Relaxed structures: ScHf3Zr2

In ScHf3Zr2, every Hf atom was replaced by Nb or Ta. Each began in the structure of ScHf3Zr2, and the atoms and the lattice relaxed within its symmetry.

ScHf3Zr2 (P-62m), relaxed in r2SCAN-L (VASP):
{"group": "P-62m", "cell": {"a": 5.581, "c": 5.09}, "sites": [["Hf", "3g", 0, 0.3363, 0.5], ["Sc", "1a", 0, 0, 0], ["Zr", "2c", "1/3", "2/3", 0]]}

ScHf3Zr2 (P-62m), relaxed in r2SCAN+SOC (our DFT code):
{"group": "P-62m", "cell": {"a": 5.588, "c": 5.072}, "sites": [["Hf", "3g", 0, 0.3369, 0.5], ["Sc", "1a", 0, 0, 0], ["Zr", "2c", "1/3", "2/3", 0]]}

ScNb3Zr2 (P-62m), unstable to distortion according to a learned potential, relaxed in PBEsol (our DFT code):
{"group": "P-62m", "cell": {"a": 5.212, "c": 5.066}, "sites": [["Nb", "3g", 0, 0.3396, 0.5], ["Sc", "1a", 0, 0, 0], ["Zr", "2c", "1/3", "2/3", 0]]}

ScNb3Zr2 (P-62m), unstable to distortion according to a learned potential, relaxed in r2SCAN-L (VASP):
{"group": "P-62m", "cell": {"a": 5.31, "c": 5.086}, "sites": [["Nb", "3g", 0, 0.3409, 0.5], ["Sc", "1a", 0, 0, 0], ["Zr", "2c", "1/3", "2/3", 0]]}

ScNb3Zr2 (P-62m), unstable to distortion according to a learned potential, relaxed in r2SCAN+SOC (our DFT code):
{"group": "P-62m", "cell": {"a": 5.309, "c": 5.08}, "sites": [["Nb", "3g", 0, 0.3426, 0.5], ["Sc", "1a", 0, 0, 0], ["Zr", "2c", "1/3", "2/3", 0]]}

ScTa3Zr2 (P-62m), unstable to distortion according to a learned potential, relaxed in PBEsol (our DFT code):
{"group": "P-62m", "cell": {"a": 5.196, "c": 5.073}, "sites": [["Sc", "1a", 0, 0, 0], ["Ta", "3g", 0, 0.3387, 0.5], ["Zr", "2c", "1/3", "2/3", 0]]}

ScTa3Zr2 (P-62m), unstable to distortion according to a learned potential, relaxed in r2SCAN-L (VASP):
{"group": "P-62m", "cell": {"a": 5.283, "c": 5.099}, "sites": [["Sc", "1a", 0, 0, 0], ["Ta", "3g", 0, 0.339, 0.5], ["Zr", "2c", "1/3", "2/3", 0]]}

ScTa3Zr2 (P-62m), unstable to distortion according to a learned potential, relaxed in r2SCAN+SOC (our DFT code):
{"group": "P-62m", "cell": {"a": 5.28, "c": 5.083}, "sites": [["Sc", "1a", 0, 0, 0], ["Ta", "3g", 0, 0.3398, 0.5], ["Zr", "2c", "1/3", "2/3", 0]]}

ScTa3Zr2 (P-62m), held on the lattice of ScHf3Zr2, relaxed in r2SCAN (our DFT code):
{"group": "P-62m", "cell": {"a": 5.592, "c": 5.078}, "sites": [["Sc", "1a", 0, 0, 0], ["Ta", "3g", 0, 0.3554, 0.5], ["Zr", "2c", "1/3", "2/3", 0]]}

ScTa3Zr2 (P-62m), held on the lattice of ScHf3Zr2, relaxed in PBEsol (our DFT code):
{"group": "P-62m", "cell": {"a": 5.51, "c": 5.025}, "sites": [["Sc", "1a", 0, 0, 0], ["Ta", "3g", 0, 0.3542, 0.5], ["Zr", "2c", "1/3", "2/3", 0]]}

ScTa3Zr2 (P-62m), held on the lattice of ScHf3Zr2, relaxed in r2SCAN-L (VASP):
{"group": "P-62m", "cell": {"a": 5.581, "c": 5.09}, "sites": [["Sc", "1a", 0, 0, 0], ["Ta", "3g", 0, 0.353, 0.5], ["Zr", "2c", "1/3", "2/3", 0]]}

ScTa3Zr2 (P-62m), held on the lattice of ScHf3Zr2, relaxed in r2SCAN+SOC (our DFT code):
{"group": "P-62m", "cell": {"a": 5.588, "c": 5.072}, "sites": [["Sc", "1a", 0, 0, 0], ["Ta", "3g", 0, 0.3542, 0.5], ["Zr", "2c", "1/3", "2/3", 0]]}
